Relaxed point defects in Ga2Ge2O7 (P21/c)

Each is one defect in a periodic cell, named by the atoms that it adds and removes. Nearby atoms may have rearranged, and its site needn't be the most stable one. Unless it was free, the lattice is the bulk crystal's, which may come from another functional.

One O vacancy (Ga16Ge16O55, charge +2), loosely relaxed in r2SCAN:
87
Lattice="-8.6966 0 -5.4502 2.5443 0 -10.8723 1.2722 -9.6891 -5.4362" pbc="T T T"
O -1.762 -9.675 -19.649
O -4.444 -9.596 -18.512
Ga -3.917 -7.926 -18.075
O 1.146 -9.659 -17.592
O -5.371 -6.986 -17.272
O -2.557 -4.842 -17.116
O -1.37 -9.619 -16.608
O -3.239 -7.675 -16.285
O -4.09 -1.98 -16.267
O -5.841 -9.624 -16.016
Ge 2.196 -9.216 -16.045
Ga -4.654 -6.643 -15.45
O -4.771 -4.826 -15.517
Ga 0.393 -6.581 -15.444
Ge -2.141 -8.716 -15.319
O -1.983 -2.782 -15.334
O -0.975 -7.617 -14.572
Ge -5.819 -3.817 -14.584
O -6.103 -7.44 -14.469
Ge -0.827 -3.819 -14.493
Ga -3.345 -1.788 -14.421
O -3.807 -6.935 -13.645
O 1.145 -6.892 -13.616
O -4.741 -2.81 -13.552
O 0.212 -2.714 -13.525
O -1.686 -4.827 -13.366
O -5.492 -9.648 -12.885
Ga -0.205 -7.938 -12.758
Ga -5.242 -7.86 -12.731
Ge 2.241 -5.857 -12.663
O -2.525 -2.196 -12.66
Ge -2.744 -5.954 -12.6
Ge -6.469 -0.929 -11.861
O -1.656 -7.104 -11.805
O -6.426 -6.701 -11.776
Ga -4.013 -3.095 -11.74
Ga 1.011 -3.049 -11.712
Ge -1.507 -1.133 -11.687
O -3.875 -4.992 -11.609
O 1.314 -4.83 -11.633
O -4.311 -7.601 -10.922
O 0.593 -7.635 -10.918
O -5.263 -1.878 -10.944
O -7.341 -9.476 -10.817
O -0.486 -2.27 -10.787
Ga -5.177 -6.043 -10.33
O -1.13 -4.925 -10.184
O -5.94 -4.417 -10.239
Ge -3.389 -8.778 -9.951
Ga -0.807 -6.706 -10.035
O -3.164 -2.739 -9.992
O 1.82 -2.618 -9.937
Ge 1.591 -8.667 -9.845
Ge -2.153 -3.958 -9.169
O 0.176 -0.159 -9.195
O -2.12 -7.839 -9.133
Ge -7.082 -3.766 -9.094
Ga -4.602 -1.826 -9.035
O 0.449 -9.606 -8.922
Ga 0.305 -1.979 -8.917
O -4.224 -0.056 -8.757
O -3.441 -5.112 -8.695
O -7.871 -5.132 -8.364
O -5.346 -6.871 -8.305
O 1.624 -4.597 -8.213
O -0.112 -6.83 -8.119
O -1.082 -3.019 -8.072
O -6.05 -2.698 -8.09
Ga -1.552 -7.775 -7.323
Ge -4.202 -5.87 -7.29
O -3.728 -2.319 -7.285
O -1.594 -0.065 -7.275
Ge 0.964 -5.784 -7.115
O 0.992 -2.003 -7.109
O -2.976 -6.864 -6.471
Ge -2.742 -1.07 -6.46
Ge -7.707 -0.947 -6.38
Ga -5.23 -3.007 -6.277
Ga -0.334 -3.098 -6.18
O -0.045 -4.89 -6.018
O -4.058 -0.239 -5.666
O -0.745 -7.513 -5.473
O -1.729 -2.07 -5.361
O -2.349 -4.781 -4.639
O 0.461 -2.677 -4.415
Ga -0.938 -1.738 -3.542
O -0.151 -2.049 -1.733

One Ga vacancy (Ga15Ge16O56, charge -3), loosely relaxed in r2SCAN:
87
Lattice="-8.6966 0 -5.4502 2.5443 0 -10.8723 1.2722 -9.6891 -5.4362" pbc="T T T"
O -4.818 -7.351 -20.038
O -5.53 -4.733 -18.843
O -0.516 -7.05 -17.219
O -5.714 -7.103 -17.098
O -3.181 -7.634 -16.36
O 1.683 -7.622 -16.277
O -4.16 -1.912 -16.19
Ga -4.588 -6.687 -15.653
O -4.807 -4.852 -15.706
Ge -2.188 -8.65 -15.364
Ga 0.292 -6.624 -15.449
Ge 2.867 -8.573 -15.273
O -2.115 -2.792 -15.267
Ge -5.825 -3.929 -14.65
O -5.924 -7.65 -14.595
O -1.103 -7.531 -14.491
Ge -0.885 -3.802 -14.525
O 1.896 -9.687 -14.339
O -3.147 -9.646 -14.292
Ga -3.756 -1.59 -14.202
O -2.836 -0.003 -14.048
O -3.861 -6.818 -13.626
O 1.07 -6.848 -13.624
O 0.239 -2.722 -13.631
O -4.694 -3.177 -13.506
O -5.299 -0.594 -13.485
O -1.611 -4.811 -13.299
O -0.44 -9.681 -12.809
Ga -5.214 -7.924 -12.804
Ga -0.313 -7.856 -12.742
Ge -2.793 -5.868 -12.577
Ge 2.161 -5.89 -12.557
O -2.669 -2.132 -12.545
Ge -6.274 -1.065 -12.138
O -6.505 -6.787 -11.925
Ge -1.473 -1.008 -11.853
O -1.745 -7.043 -11.759
Ga 1.008 -3.029 -11.788
O 1.079 -4.829 -11.667
Ga -3.991 -3.168 -11.609
O -3.801 -4.975 -11.478
O -7.349 -0.066 -11.19
O -4.591 -7.832 -10.926
O 0.471 -7.619 -10.924
O -0.388 -2.091 -10.879
O -5.292 -1.958 -10.906
O -2.319 -0.081 -10.648
Ge 1.726 -8.649 -10.16
O -1.164 -4.867 -10.098
O -6.085 -4.75 -10.12
Ga -0.87 -6.666 -9.976
Ga -5.882 -6.612 -10.01
O 1.888 -2.664 -10.003
Ge -3.467 -8.628 -9.807
O -3.309 -2.859 -9.787
O 0.691 -9.628 -9.127
O -2.208 -7.623 -9.074
Ge -7.097 -3.826 -9.072
Ga 0.433 -1.81 -9.064
Ge -2.078 -3.874 -9.008
Ga -4.657 -1.757 -8.953
O -4.679 -6.786 -8.603
O 1.584 -4.907 -8.546
O -0.989 -2.734 -8.166
O -0.152 -6.924 -8.098
O -6.06 -2.73 -8.095
O -2.716 -4.805 -7.694
O -6.684 -0.059 -7.475
Ge -4.067 -5.875 -7.261
O 1.223 -2.259 -7.279
Ga -1.561 -7.901 -7.232
Ge 0.926 -5.82 -7.214
O -3.873 -2.115 -7.157
O -5.183 -4.861 -6.38
Ge -2.753 -0.967 -6.383
Ge -7.735 -0.932 -6.405
Ga -0.226 -3.008 -6.298
O -0.017 -4.82 -6.155
Ga -5.294 -3.03 -6.183
O 1.214 -9.44 -5.638
O -1.656 -2.037 -5.445
O -3.806 -0.035 -5.392
O -2.47 -4.813 -4.695
O 0.501 -2.718 -4.478
Ga -0.886 -1.721 -3.61
O -2.862 -0.046 -1.857
O -0.152 -2.036 -1.796

One Ga vacancy (Ga15Ge16O56, charge -2, atomic moments summing to 0.8 μB), loosely relaxed in r2SCAN:
87
Lattice="-8.6966 0 -5.4502 2.5443 0 -10.8723 1.2722 -9.6891 -5.4362" pbc="T T T"
O -4.797 -7.295 -20.086
O -2.684 -4.947 -17.312
O -0.488 -7.073 -17.225
O -5.555 -6.99 -17.207
O -3.184 -7.691 -16.342
O 1.673 -7.745 -16.252
O -4.071 -2.018 -16.302
Ga -4.585 -6.682 -15.673
O -4.671 -4.829 -15.552
Ga 0.314 -6.691 -15.437
Ge -2.197 -8.666 -15.309
O -2.002 -2.885 -15.341
Ge 2.935 -8.582 -15.24
O -5.973 -7.577 -14.585
Ge -5.758 -3.869 -14.615
O -1.086 -7.557 -14.465
Ge -0.783 -3.879 -14.515
Ga -3.316 -1.817 -14.434
O -3.136 -9.658 -14.218
O -3.232 -0.014 -14.204
O -3.83 -6.867 -13.649
O 1.072 -6.873 -13.596
O -4.687 -2.879 -13.563
O 0.275 -2.765 -13.606
O -5.756 -0.192 -13.448
O -1.636 -4.813 -13.33
Ga -5.204 -7.905 -12.822
O -0.463 -9.683 -12.701
Ga -0.294 -7.86 -12.698
Ge -2.802 -5.881 -12.597
Ge 2.19 -5.859 -12.609
O -2.55 -2.127 -12.593
Ge -6.425 -0.988 -12.008
O -6.552 -6.849 -11.921
Ga 1.059 -3.033 -11.753
Ge -1.441 -1.003 -11.781
O -1.749 -7.033 -11.75
Ga -3.962 -3.074 -11.697
O -3.849 -4.896 -11.615
O 1.158 -4.829 -11.62
O 2.541 -9.658 -11.034
O -4.523 -7.75 -10.982
O -5.235 -1.825 -10.966
O 0.466 -7.607 -10.869
O -0.319 -2.051 -10.842
O -2.335 -0.128 -10.581
O -6.052 -4.735 -10.175
Ga -5.858 -6.587 -10.069
O -1.182 -4.857 -10.111
Ge 1.607 -8.654 -9.975
Ga -0.913 -6.659 -9.977
O 1.918 -2.653 -9.979
Ge -3.556 -8.611 -9.761
O -3.301 -2.84 -9.845
Ge -7.106 -3.824 -9.153
O -2.233 -7.652 -9.067
O 0.579 -9.649 -8.982
Ge -2.1 -3.867 -9.023
Ga -4.623 -1.759 -8.968
Ga 0.467 -1.833 -9.02
O 0.745 -0.007 -8.765
O -4.676 -6.869 -8.627
O 1.675 -4.815 -8.427
O -6.027 -2.778 -8.162
O -0.992 -2.749 -8.166
O -0.161 -6.893 -8.108
O -2.781 -4.79 -7.725
O -6.726 -0.03 -7.484
Ge -4.067 -5.943 -7.288
Ga -1.539 -7.918 -7.24
Ge 0.932 -5.809 -7.205
O 1.188 -2.233 -7.222
O -3.862 -2.12 -7.165
Ge -7.699 -0.966 -6.404
Ga -5.266 -3.12 -6.303
Ga -0.29 -3.033 -6.301
Ge -2.804 -0.968 -6.303
O -0.031 -4.837 -6.136
O 1.166 -9.602 -5.563
O -1.694 -2.074 -5.406
O -3.872 -0.155 -5.21
O -2.418 -4.878 -4.719
O 0.564 -2.629 -4.541
Ga -0.864 -1.772 -3.593
O 0.379 -4.685 -2.814
O -2.997 -0.046 -1.953
O -0.096 -2.088 -1.795

One Ge vacancy (Ga16Ge15O56, charge -4), loosely relaxed in r2SCAN:
87
Lattice="-8.6966 0 -5.4502 2.5443 0 -10.8723 1.2722 -9.6891 -5.4362" pbc="T T T"
O -4.693 -7.805 -20.069
O -1.978 -9.593 -19.636
Ga -3.973 -8.123 -18.294
O -5.172 -6.87 -17.419
O -0.54 -7.098 -17.218
O -2.496 -4.833 -17.033
O -3.243 -7.852 -16.254
O -4.134 -1.957 -16.062
Ge 2.904 -8.822 -15.559
Ga -4.605 -6.665 -15.554
O -4.698 -4.833 -15.537
Ga 0.363 -6.718 -15.438
Ge -2.103 -8.79 -15.249
O -2.037 -2.828 -15.176
Ge -5.794 -3.894 -14.564
Ge -0.736 -3.86 -14.565
O -1.051 -7.586 -14.458
O -6.025 -7.469 -14.545
Ga -3.482 -1.768 -14.188
O 0.375 -2.789 -13.68
O 1.185 -6.945 -13.64
O -3.911 -6.733 -13.58
O -1.391 -5.012 -13.422
O -4.802 -3.026 -13.364
O -5.424 -9.504 -12.963
Ge 2.479 -5.832 -12.998
O -5.542 -0.226 -12.77
Ga -0.205 -7.828 -12.661
Ga -5.334 -7.717 -12.626
Ge -2.698 -5.85 -12.617
O -2.636 -2.115 -12.56
O -0.303 -9.654 -12.516
O 1.576 -4.796 -11.929
Ga 1.16 -3.027 -11.871
O -1.74 -7.093 -11.773
O -6.848 -6.881 -11.766
Ge -1.447 -1.086 -11.843
Ge -6.683 -1.079 -11.612
O -3.332 -4.813 -11.423
Ga -4.603 -3.49 -11.312
O 2.519 -9.233 -11.174
O -0.303 -2.161 -10.965
O -4.588 -7.567 -10.891
O 0.496 -7.416 -10.844
O -5.932 -4.598 -10.737
O -5.371 -1.813 -10.647
O -2.172 -0.083 -10.601
Ga -1.011 -6.622 -9.974
O -0.968 -4.799 -10.032
O 1.881 -2.758 -10.024
Ge -3.611 -8.665 -9.939
Ge 1.524 -8.551 -9.92
Ga -6.407 -6.1 -9.834
O -3.473 -2.892 -9.739
O -2.377 -7.664 -9.124
Ge -2.128 -3.85 -9.118
Ga 0.438 -1.87 -9.116
O 0.549 -0.056 -9.115
O 0.461 -9.581 -9.021
O -7.835 -5.206 -8.896
Ga -4.779 -1.786 -8.781
O -4.17 -0.044 -8.596
O 1.679 -4.95 -8.46
O -5.255 -6.781 -8.187
O -1.06 -2.702 -8.225
O -0.259 -6.91 -8.148
O -2.842 -5.074 -8.084
O -6.162 -2.343 -7.638
O 1.207 -2.174 -7.352
Ga -1.627 -7.939 -7.307
Ge -4.098 -5.869 -7.172
Ge 0.796 -5.787 -7.219
O -3.71 -2.292 -7.131
Ge -7.424 -1.137 -6.641
Ge -2.77 -1.006 -6.355
O -0.235 -4.752 -6.303
Ga -0.249 -2.935 -6.326
Ga -5.248 -2.999 -6.105
O -0.793 -7.669 -5.502
O -4.035 -0.193 -5.457
O -1.777 -2.142 -5.368
O 0.695 -2.076 -4.914
O -2.398 -4.908 -4.772
Ga -0.718 -1.738 -3.711
O -3.004 -0.059 -1.97
O -0.026 -2.118 -1.948
O -0.015 -0.114 -0.347

One interstitial O atom (Ga16Ge16O57, charge -2), loosely relaxed in r2SCAN:
89
Lattice="-8.6966 0 -5.4502 2.5443 0 -10.8723 1.2722 -9.6891 -5.4362" pbc="T T T"
O -4.74 -7.719 -19.954
O -5.155 -4.893 -18.692
Ga -4.036 -7.884 -18.183
O -5.484 -7.087 -17.178
O 1.424 -9.229 -17.01
O -2.375 -4.856 -16.963
O -3.196 -7.535 -16.317
O -4.09 -2.261 -16.321
O -6.095 -0.242 -16.013
Ge 2.698 -8.666 -15.571
O -4.991 -4.894 -15.552
Ga 0.501 -6.51 -15.506
Ge -2.09 -8.64 -15.436
Ga -4.617 -6.667 -15.399
O -0.91 -7.559 -14.648
O -5.951 -7.679 -14.48
Ge -0.807 -3.739 -14.536
Ga -3.308 -1.824 -14.475
O -3.135 -9.604 -14.417
Ge -5.856 -3.919 -14.388
O 1.822 -9.547 -14.303
O -2.067 -4.761 -13.888
O 1.177 -6.827 -13.611
O -4.674 -2.839 -13.561
O -3.85 -6.864 -13.536
O 0.247 -2.697 -13.522
O -6.547 -5.009 -13.219
O -0.436 -9.661 -12.911
Ga -0.2 -7.861 -12.803
O -2.426 -2.057 -12.729
Ga -5.171 -7.945 -12.638
Ge -2.771 -5.763 -12.634
Ge 2.242 -5.847 -12.565
O -5.322 -0.005 -12.607
Ge -1.255 -0.77 -11.991
O -1.485 -6.744 -11.918
O -6.715 -7.212 -11.776
O 1.104 -4.841 -11.729
Ga 1.034 -3.022 -11.651
Ga -3.801 -2.922 -11.734
Ge -6.412 -1.019 -11.749
O -3.606 -4.743 -11.514
O -2.611 -0.016 -11.136
O -2.267 -9.364 -10.937
O 0.502 -7.68 -10.861
O -0.375 -1.991 -10.909
O -4.405 -7.607 -10.834
O -5.331 -2.115 -10.831
O -6.323 -5.015 -10.274
Ga -0.868 -6.578 -10.051
Ga -5.911 -6.809 -9.997
O -0.915 -4.753 -9.961
O -3.066 -2.585 -9.943
Ge 1.526 -8.696 -9.8
O 1.68 -2.865 -9.79
Ge -3.368 -8.74 -9.712
O -2.376 -7.298 -9.154
Ge -7.009 -3.931 -9.108
Ge -2.029 -3.76 -9.085
Ga -4.521 -1.747 -9.029
Ga 0.365 -1.667 -9.022
O 0.499 -9.664 -8.767
O -3.298 -4.642 -8.267
O -0.041 -6.978 -8.205
O -5.866 -2.881 -8.222
O -2.429 -9.535 -8.148
O -5.118 -6.896 -8.124
O -1.054 -2.608 -8.119
Ga -1.509 -7.959 -7.472
O -6.628 -0.084 -7.319
Ge -4.002 -5.84 -7.203
O 1.204 -2.101 -7.203
O -3.822 -1.998 -7.194
Ge 0.852 -5.971 -6.98
O -0.338 -4.759 -6.581
O -2.789 -6.882 -6.43
Ge -2.685 -0.903 -6.372
Ga -5.163 -3.063 -6.327
Ga -0.24 -2.979 -6.305
Ge -7.644 -1.051 -6.294
O -1.574 -1.927 -5.403
O -0.382 -7.031 -5.338
O 1.129 -0.257 -5.233
O -2.227 -4.699 -4.57
O -4.329 -2.561 -4.565
O 0.452 -2.908 -4.425
O -6.041 -0.054 -3.944
Ga -0.835 -1.799 -3.525
O -0.079 -2.139 -1.725

One interstitial O atom (Ga16Ge16O57, charge -1, atomic moments summing to 0.9 μB), loosely relaxed in r2SCAN:
89
Lattice="-8.6966 0 -5.4502 2.5443 0 -10.8723 1.2722 -9.6891 -5.4362" pbc="T T T"
O -2.044 -9.685 -19.952
O -4.795 -7.615 -19.944
O -5.226 -4.861 -18.731
Ga -4.046 -7.873 -18.183
O -4.096 -9.688 -18.133
O 1.506 -9.467 -17.246
O -5.479 -7.066 -17.183
O -2.393 -4.85 -16.956
O -3.203 -7.56 -16.324
O -4.036 -2.139 -16.3
O -5.882 -0.056 -16.01
O -4.897 -4.856 -15.609
Ge 2.769 -8.679 -15.509
Ga 0.449 -6.553 -15.465
Ge -2.104 -8.65 -15.417
Ga -4.614 -6.65 -15.419
O -0.97 -7.55 -14.596
O -5.991 -7.624 -14.502
Ge -5.78 -3.856 -14.491
Ge -0.788 -3.767 -14.541
O -3.142 -9.608 -14.394
O 1.797 -9.609 -14.39
Ga -3.255 -1.84 -14.447
O -2.049 -4.773 -13.874
O 1.157 -6.85 -13.6
O -4.655 -2.807 -13.575
O -3.876 -6.854 -13.546
O 0.248 -2.717 -13.512
O -6.511 -4.926 -13.334
O -0.399 -9.677 -12.883
Ga -0.23 -7.866 -12.775
Ga -5.217 -7.926 -12.678
O -2.437 -2.108 -12.685
Ge 2.221 -5.852 -12.572
Ge -2.782 -5.769 -12.642
O -1.543 -6.779 -11.888
Ge -1.274 -0.872 -11.943
O -6.714 -7.102 -11.786
Ge -6.418 -1.012 -11.786
O 1.107 -4.863 -11.682
Ga -3.842 -2.953 -11.715
Ga 1.011 -3.045 -11.648
O -3.633 -4.768 -11.514
O -2.526 0 -11.064
O -2.33 -9.43 -10.975
O 0.493 -7.66 -10.875
O -4.469 -7.637 -10.841
O -5.339 -2.082 -10.837
O -0.423 -2.087 -10.847
O -6.202 -4.926 -10.224
Ga -5.932 -6.733 -9.995
Ga -0.858 -6.568 -10.048
O -0.919 -4.753 -9.945
O -3.103 -2.602 -9.93
Ge -3.351 -8.65 -9.803
Ge 1.526 -8.686 -9.836
O 1.745 -2.787 -9.841
O -2.328 -7.346 -9.119
Ge -7.013 -3.894 -9.097
Ge -2.062 -3.774 -9.089
Ga -4.549 -1.742 -9.016
Ga 0.343 -1.732 -9.004
O 0.484 -9.65 -8.816
O -3.291 -4.7 -8.271
O -0.049 -6.942 -8.212
O -5.902 -2.835 -8.179
O -2.509 -9.629 -8.128
O -5.145 -6.888 -8.136
O -1.058 -2.676 -8.084
Ga -1.477 -7.924 -7.351
O -6.664 -0.059 -7.396
Ge -4.036 -5.849 -7.192
O 1.193 -2.116 -7.211
O -3.805 -2.029 -7.202
Ge 0.932 -5.889 -7.128
O -2.848 -6.911 -6.409
O -0.214 -4.809 -6.404
Ge -2.671 -0.937 -6.385
Ga -5.161 -3.055 -6.317
Ga -0.233 -3.001 -6.275
Ge -7.65 -1.031 -6.342
O -0.565 -7.264 -5.404
O -1.596 -1.966 -5.388
O 1.135 -0.201 -5.304
O -2.214 -4.734 -4.572
O -4.319 -2.579 -4.552
O 0.475 -2.845 -4.418
Ga -0.852 -1.787 -3.517
O -0.109 -2.112 -1.702

One interstitial Ga atom (Ga17Ge16O56, charge +3), loosely relaxed in r2SCAN:
89
Lattice="-8.6966 0 -5.4502 2.5443 0 -10.8723 1.2722 -9.6891 -5.4362" pbc="T T T"
O -4.95 -7.53 -19.929
O -1.947 -9.655 -19.719
O -4.457 -9.654 -18.474
Ga -4.002 -7.875 -18.248
O -5.365 -6.858 -17.298
O -2.436 -4.854 -16.998
O -3.294 -7.665 -16.34
O -4.067 -2.04 -16.273
O -5.842 -9.561 -16.031
Ga -4.671 -6.621 -15.472
O -4.667 -4.789 -15.519
Ge -2.221 -8.72 -15.374
Ga 0.318 -6.649 -15.415
Ge 2.792 -8.826 -15.262
O -1.92 -2.758 -15.3
Ge -5.75 -3.718 -14.713
O -1.052 -7.653 -14.577
O -6.194 -7.368 -14.472
Ge -0.787 -3.85 -14.493
Ga -3.309 -1.782 -14.408
O -3.934 -6.858 -13.606
O 1.015 -6.868 -13.56
O -4.719 -2.801 -13.554
O 0.286 -2.776 -13.538
O -1.669 -4.883 -13.392
O -5.417 -9.647 -12.862
Ga -0.319 -7.972 -12.761
Ga -5.307 -7.845 -12.665
O -2.482 -2.189 -12.659
Ge -2.802 -5.92 -12.608
Ge 2.117 -5.843 -12.617
O -0.245 -0.058 -12.506
O -6.683 -6.755 -11.881
O -1.777 -7.136 -11.823
Ga -3.958 -2.995 -11.755
Ge -6.476 -0.955 -11.808
Ga 1.033 -2.955 -11.725
Ge -1.452 -1.053 -11.731
O -3.859 -4.924 -11.517
O 1.389 -4.733 -11.523
O -2.723 -0.022 -11.14
O -7.308 -9.477 -10.96
O 0.522 -7.616 -10.953
O -4.407 -7.516 -10.871
O -5.35 -2.008 -10.875
O -0.479 -2.22 -10.761
O -1.19 -4.952 -10.248
Ga -0.943 -6.758 -10.085
Ga -4.648 -5.879 -9.957
O -6.236 -4.892 -10.003
O -3.183 -2.728 -9.959
O 1.909 -2.461 -9.995
Ge -3.485 -8.758 -9.933
Ge 1.556 -8.629 -9.887
Ge -2.096 -3.912 -9.21
O -2.28 -7.75 -9.109
O 0.254 -0.067 -9.135
O 0.432 -9.598 -8.979
Ge -7.135 -3.701 -8.995
Ga 0.35 -1.899 -8.958
Ga -4.572 -1.789 -8.991
O -4.32 -0.009 -8.771
O -3.426 -5.056 -8.626
O 1.582 -4.506 -8.471
O -5.124 -6.868 -8.19
O -0.228 -6.85 -8.239
O -1.02 -3.045 -8.085
O -5.97 -2.8 -8.063
Ge 1.008 -5.818 -7.541
Ga -1.492 -7.952 -7.308
O -3.732 -2.285 -7.252
O -1.623 -0.098 -7.287
Ge -4.072 -5.902 -7.128
O 1.015 -2.017 -7.131
O -2.836 -6.925 -6.403
Ge -2.741 -1.068 -6.396
Ge -7.659 -0.978 -6.397
O 0.162 -4.943 -6.161
Ga -0.292 -3.097 -6.225
Ga -5.171 -3.034 -6.209
O -4.014 -0.208 -5.574
O -1.7 -2.116 -5.366
O -0.622 -7.467 -5.35
Ga 0.939 -6.134 -4.83
O -2.337 -4.827 -4.67
O 0.54 -2.633 -4.492
Ga -0.924 -1.726 -3.565
O 0.37 -4.985 -3.137
O -0.034 -2.11 -1.82

One interstitial Ga atom (Ga17Ge16O56, charge +1), loosely relaxed in r2SCAN:
89
Lattice="-8.6966 0 -5.4502 2.5443 0 -10.8723 1.2722 -9.6891 -5.4362" pbc="T T T"
O -4.942 -7.517 -19.923
O -4.547 -9.636 -18.537
Ga -3.995 -7.879 -18.25
O -5.351 -6.85 -17.295
O -2.477 -4.898 -17.033
O -3.305 -7.716 -16.342
O -4.066 -2.057 -16.278
O -5.832 -9.553 -16.045
Ga -4.66 -6.631 -15.471
O -4.634 -4.798 -15.471
Ge -2.216 -8.759 -15.383
Ga 0.343 -6.699 -15.428
O -1.931 -2.817 -15.309
Ge 2.83 -8.859 -15.214
Ge -5.758 -3.717 -14.731
O -1.032 -7.706 -14.591
O -6.197 -7.364 -14.476
Ge -0.777 -3.896 -14.515
Ga -3.307 -1.818 -14.422
O -3.214 -0.003 -14.27
O -3.907 -6.903 -13.629
O 1.009 -6.902 -13.554
O -4.747 -2.784 -13.562
O 0.295 -2.824 -13.552
O -1.597 -4.968 -13.398
O -5.445 -9.658 -12.907
Ga -0.324 -8.003 -12.766
Ga -5.301 -7.857 -12.67
O -2.476 -2.242 -12.681
Ge -2.795 -5.945 -12.612
Ge 2.105 -5.861 -12.616
O -0.236 -0.116 -12.519
O -6.666 -6.748 -11.897
O -1.791 -7.192 -11.827
Ga -3.974 -3.02 -11.769
Ge -6.488 -0.961 -11.83
Ga 1.028 -2.97 -11.734
Ge -1.458 -1.097 -11.746
O -3.886 -4.949 -11.552
O 1.427 -4.738 -11.494
O -2.743 -0.067 -11.169
O 0.531 -7.618 -10.964
O -7.262 -9.479 -10.933
O -4.419 -7.558 -10.883
O -5.338 -1.986 -10.894
O -0.496 -2.268 -10.767
O -1.219 -4.99 -10.29
Ga -0.954 -6.791 -10.09
Ga -4.678 -5.901 -9.967
O -6.263 -4.897 -9.979
O -3.187 -2.761 -9.979
O 1.908 -2.451 -10.015
Ge -3.494 -8.789 -9.936
Ge 1.558 -8.632 -9.891
Ge -2.094 -3.945 -9.217
O 0.228 -0.092 -9.183
O -2.26 -7.813 -9.113
O 0.423 -9.607 -8.998
Ga 0.336 -1.922 -8.968
Ga -4.567 -1.822 -9.002
Ge -7.166 -3.709 -8.947
O -4.265 -0.049 -8.745
O -3.419 -5.094 -8.634
O 1.56 -4.499 -8.502
O -0.222 -6.875 -8.256
O -5.1 -6.92 -8.19
O -1.016 -3.062 -8.094
O -5.975 -2.768 -8.049
Ge 1.012 -5.826 -7.563
Ga -1.46 -7.999 -7.301
O -3.708 -2.338 -7.26
O -1.593 -0.127 -7.24
Ge -4.051 -5.936 -7.13
O 1.001 -2.028 -7.14
O -2.831 -6.993 -6.402
Ge -2.75 -1.101 -6.398
Ge -7.651 -0.99 -6.405
O 0.145 -4.964 -6.187
Ga -5.173 -3.069 -6.23
Ga -0.304 -3.116 -6.226
O -4.052 -0.264 -5.587
O -0.6 -7.517 -5.353
O -1.726 -2.149 -5.349
Ga 0.92 -6.137 -4.844
O -2.357 -4.876 -4.72
O 0.538 -2.635 -4.498
Ga -0.927 -1.741 -3.576
O 0.287 -4.998 -3.166
O -0.047 -2.109 -1.824

One interstitial Ga atom (Ga17Ge16O56, charge +2, atomic moments summing to 0.7 μB), loosely relaxed in r2SCAN:
89
Lattice="-8.6966 0 -5.4502 2.5443 0 -10.8723 1.2722 -9.6891 -5.4362" pbc="T T T"
O -4.947 -7.524 -19.923
O -4.525 -9.646 -18.523
Ga -3.996 -7.884 -18.249
O -5.352 -6.857 -17.297
O -2.467 -4.89 -17.032
O -3.3 -7.707 -16.342
O -4.066 -2.062 -16.281
O -5.84 -9.568 -16.046
Ga -4.664 -6.635 -15.472
O -4.642 -4.803 -15.481
Ge -2.216 -8.754 -15.381
Ga 0.335 -6.69 -15.425
O -1.928 -2.806 -15.309
Ge 2.82 -8.855 -15.226
Ge -5.759 -3.728 -14.724
O -1.033 -7.7 -14.589
O -6.195 -7.379 -14.478
Ge -0.783 -3.89 -14.508
Ga -3.31 -1.815 -14.421
O -3.213 0 -14.277
O -3.918 -6.898 -13.621
O 1.012 -6.891 -13.557
O -4.741 -2.797 -13.561
O 0.291 -2.818 -13.549
O -1.626 -4.951 -13.4
O -5.437 -9.664 -12.891
Ga -0.321 -7.999 -12.767
Ga -5.303 -7.864 -12.67
O -2.479 -2.234 -12.677
Ge -2.799 -5.948 -12.611
Ge 2.113 -5.86 -12.617
O -0.243 -0.101 -12.519
O -6.675 -6.765 -11.894
O -1.785 -7.181 -11.827
Ga -3.972 -3.019 -11.769
Ge -6.487 -0.966 -11.83
Ga 1.028 -2.973 -11.733
Ge -1.459 -1.089 -11.747
O -3.878 -4.95 -11.54
O 1.421 -4.743 -11.503
O -2.74 -0.062 -11.161
O 0.529 -7.624 -10.962
O -7.268 -9.492 -10.926
O -4.412 -7.55 -10.88
O -5.345 -1.999 -10.894
O -0.492 -2.256 -10.769
O -1.207 -4.983 -10.279
Ga -0.947 -6.786 -10.092
Ga -4.665 -5.902 -9.968
O -6.251 -4.907 -9.998
O -3.193 -2.761 -9.976
O 1.905 -2.466 -10.008
Ge -3.489 -8.788 -9.937
Ge 1.556 -8.642 -9.894
Ge -2.097 -3.942 -9.221
O 0.237 -0.09 -9.166
O -2.267 -7.798 -9.117
O 0.424 -9.615 -8.997
Ge -7.15 -3.715 -8.982
Ga 0.337 -1.92 -8.968
Ga -4.572 -1.817 -9.003
O -4.284 -0.042 -8.755
O -3.421 -5.091 -8.637
O 1.566 -4.517 -8.494
O -0.225 -6.875 -8.252
O -5.106 -6.913 -8.194
O -1.021 -3.067 -8.096
O -5.977 -2.795 -8.063
Ge 1.009 -5.836 -7.556
Ga -1.474 -7.99 -7.31
O -3.721 -2.325 -7.262
O -1.602 -0.124 -7.257
Ge -4.059 -5.933 -7.134
O 1.005 -2.036 -7.142
O -2.831 -6.973 -6.406
Ge -2.748 -1.097 -6.401
Ge -7.656 -0.995 -6.403
O 0.153 -4.966 -6.176
Ga -5.172 -3.064 -6.225
Ga -0.301 -3.118 -6.231
O -4.039 -0.252 -5.587
O -0.605 -7.507 -5.352
O -1.717 -2.148 -5.361
Ga 0.923 -6.148 -4.844
O -2.351 -4.868 -4.704
O 0.538 -2.643 -4.501
Ga -0.927 -1.746 -3.576
O 0.327 -4.994 -3.151
O -0.048 -2.113 -1.823
